Relaxed structures: Fm-3m Pt(100) on Fd-3m CoAl2O4(100)

4 cells of Pt(100) on 1 of CoAl2O4(100), with [01-1] along [011]; the film is strained by +2.5% and +2.5% in the plane and −4.3% along its normal. The learned potential PET-MAD placed the film on the substrate, for up to three pairs of terminations. DFT then relaxed up to 6 Å on each side of the interface, with the rest of the substrate held and the rest of the film rigid, and the same atoms of each slab alone.

The strained slab of Fm-3m Pt(100) alone (Pt24), relaxed in r2SCAN+rVV10:
24
Lattice="5.7049 0 0 0 5.7049 0 0 0 22.4" pbc="T T F"
Pt 2.103 1.511 6.562
Pt 4.955 1.511 6.562
Pt 2.103 4.365 6.562
Pt 4.955 4.365 6.562
Pt 0.676 0.086 8.403
Pt 3.528 0.086 8.403
Pt 0.676 2.938 8.402
Pt 3.528 2.938 8.402
Pt 2.101 1.512 10.269
Pt 4.954 1.512 10.269
Pt 2.101 4.364 10.269
Pt 4.954 4.364 10.269
Pt 0.675 0.085 12.14
Pt 3.527 0.085 12.14
Pt 0.675 2.938 12.14
Pt 3.527 2.938 12.14
Pt 2.104 1.511 14.019
Pt 4.956 1.511 14.019
Pt 2.104 4.364 14.019
Pt 4.956 4.364 14.019
Pt 0.679 0.087 15.851
Pt 3.531 0.087 15.851
Pt 0.679 2.94 15.851
Pt 3.531 2.94 15.851

The interface (Al18Co9O36Pt24), relaxed in r2SCAN+rVV10:
87
Lattice="5.7049 0 0 0 5.7049 0 0 0 43.2" pbc="T T F"
O 1.215 5.287 6.738
O 4.208 3.502 7.228
Al 5.591 4.462 7.317
Co 2.369 5.655 8.127
O 5.655 1.711 9.037
Al 4.192 2.875 8.95
O 0.076 4.184 9.091
O 2.759 1.579 9.159
O 2.737 4.114 9.315
Al 1.321 2.836 9.378
Co 5.692 0.146 10.158
O 4.084 2.843 11.02
Al 2.868 1.418 11.18
O 1.577 2.819 11.165
Al 2.855 4.276 11.18
O 1.582 0.011 11.288
O 4.117 0.002 11.279
Co 5.626 2.852 12.196
O 2.852 1.263 13.077
O 2.852 4.442 13.077
Al 1.426 0 13.193
Al 4.279 0 13.193
O 0 1.263 13.308
O 0 4.442 13.308
Co 2.852 2.852 14.201
O 1.263 0 15.094
O 4.442 0 15.094
Al 0 1.426 15.21
Al 0 4.279 15.21
O 1.263 2.852 15.325
O 4.442 2.852 15.325
Co 2.852 0 16.218
O 0 1.59 17.111
O 0 4.115 17.111
Al 1.426 2.852 17.227
Al 4.279 2.852 17.227
O 2.852 1.59 17.342
O 2.852 4.115 17.342
Co 0 0 18.235
O 1.59 2.852 19.128
O 4.115 2.852 19.128
Al 2.852 1.426 19.243
Al 2.852 4.279 19.243
O 1.59 0 19.359
O 4.115 0 19.359
Co 0.002 2.801 20.25
O 2.846 4.435 21.143
O 2.848 1.269 21.159
Al 1.433 0.003 21.253
Al 4.263 0.002 21.266
O 5.699 4.445 21.302
O 5.698 1.226 21.393
Co 2.799 2.862 22.325
Al 0.01 4.194 23.109
O 1.274 5.645 23.212
O 4.431 5.623 23.169
Al 0.051 1.384 23.329
O 1.168 2.834 23.28
O 4.439 2.833 23.418
Co 2.85 5.651 24.404
O 5.404 1.406 25.124
Al 4.06 2.556 25.232
O 2.994 3.961 25.164
Pt 2.73 1.042 26.91
Pt 0.02 0.822 27.014
Pt 2.51 3.909 27.096
Pt 5.485 3.804 27.154
Pt 1.279 2.426 28.996
Pt 4.103 2.402 28.968
Pt 1.27 5.33 29.021
Pt 4.114 5.312 28.969
Pt 2.704 1.021 30.875
Pt 5.54 1.009 30.887
Pt 2.684 3.867 30.877
Pt 5.519 3.854 30.877
Pt 1.256 2.429 32.744
Pt 4.108 2.429 32.744
Pt 1.256 5.282 32.744
Pt 4.108 5.282 32.744
Pt 2.684 1.003 34.623
Pt 5.537 1.003 34.623
Pt 2.684 3.855 34.623
Pt 5.537 3.855 34.623
Pt 1.26 2.431 36.455
Pt 4.112 2.431 36.455
Pt 1.26 5.284 36.455
Pt 4.112 5.284 36.455
